Relaxed crystal structures

Ti2Cu3 (P4/nmm), relaxed in r2SCAN+rVV10:
{"group": "P4/nmm", "origin": 2, "cell": {"a": 3.108, "c": 13.875}, "sites": [["Ti", "2c", 0.25, 0.25, 0.061], ["Ti", "2c", 0.25, 0.25, 0.6459], ["Cu", "2c", 0.25, 0.25, 0.2549], ["Cu", "2c", 0.25, 0.25, 0.4556], ["Cu", "2c", 0.25, 0.25, 0.8356]]}

MnSn4 (I4/mmm), relaxed in r2SCAN+rVV10:
{"group": "I4/mmm", "cell": {"a": 4.451, "c": 12.64}, "sites": [["Mn", "2a", 0, 0, 0], ["Sn", "8g", 0, 0.5, 0.1341]]}

MnSn4 (I4/mmm), no spin, relaxed in r2SCAN+rVV10:
{"group": "I4/mmm", "cell": {"a": 4.371, "c": 12.009}, "sites": [["Mn", "2a", 0, 0, 0], ["Sn", "8g", 0, 0.5, 0.1278]]}

MnAu8 (I4/mmm), relaxed in r2SCAN+rVV10:
{"group": "I4/mmm", "cell": {"a": 8.668, "c": 4.078}, "sites": [["Mn", "2a", 0, 0, 0], ["Au", "8h", 0.337, 0.337, 0], ["Au", "8i", 0.33, 0, 0]]}

PuBi2 (Cmcm), relaxed in r2SCAN+rVV10:
{"group": "Cmcm", "cell": {"a": 4.534, "b": 17.06, "c": 4.585}, "sites": [["Pu", "4c", 0, 0.099, 0.25], ["Bi", "4c", 0, 0.4305, 0.25], ["Bi", "4c", 0, 0.7495, 0.25]]}

NdBi2 (Cmcm), no spin, relaxed in r2SCAN+rVV10:
{"group": "Cmcm", "cell": {"a": 4.578, "b": 17.419, "c": 4.602}, "sites": [["Nd", "4c", 0, 0.1027, 0.25], ["Bi", "4c", 0, 0.4305, 0.25], ["Bi", "4c", 0, 0.75, 0.25]]}

Fe5Sn (Cmmm), relaxed in r2SCAN+rVV10:
{"group": "Cmmm", "cell": {"a": 4.092, "b": 12.048, "c": 3.196}, "sites": [["Sn", "2a", 0, 0, 0], ["Fe", "2c", 0.5, 0, 0.5], ["Fe", "4i", 0, 0.3354, 0], ["Fe", "4j", 0, 0.1778, 0.5]]}
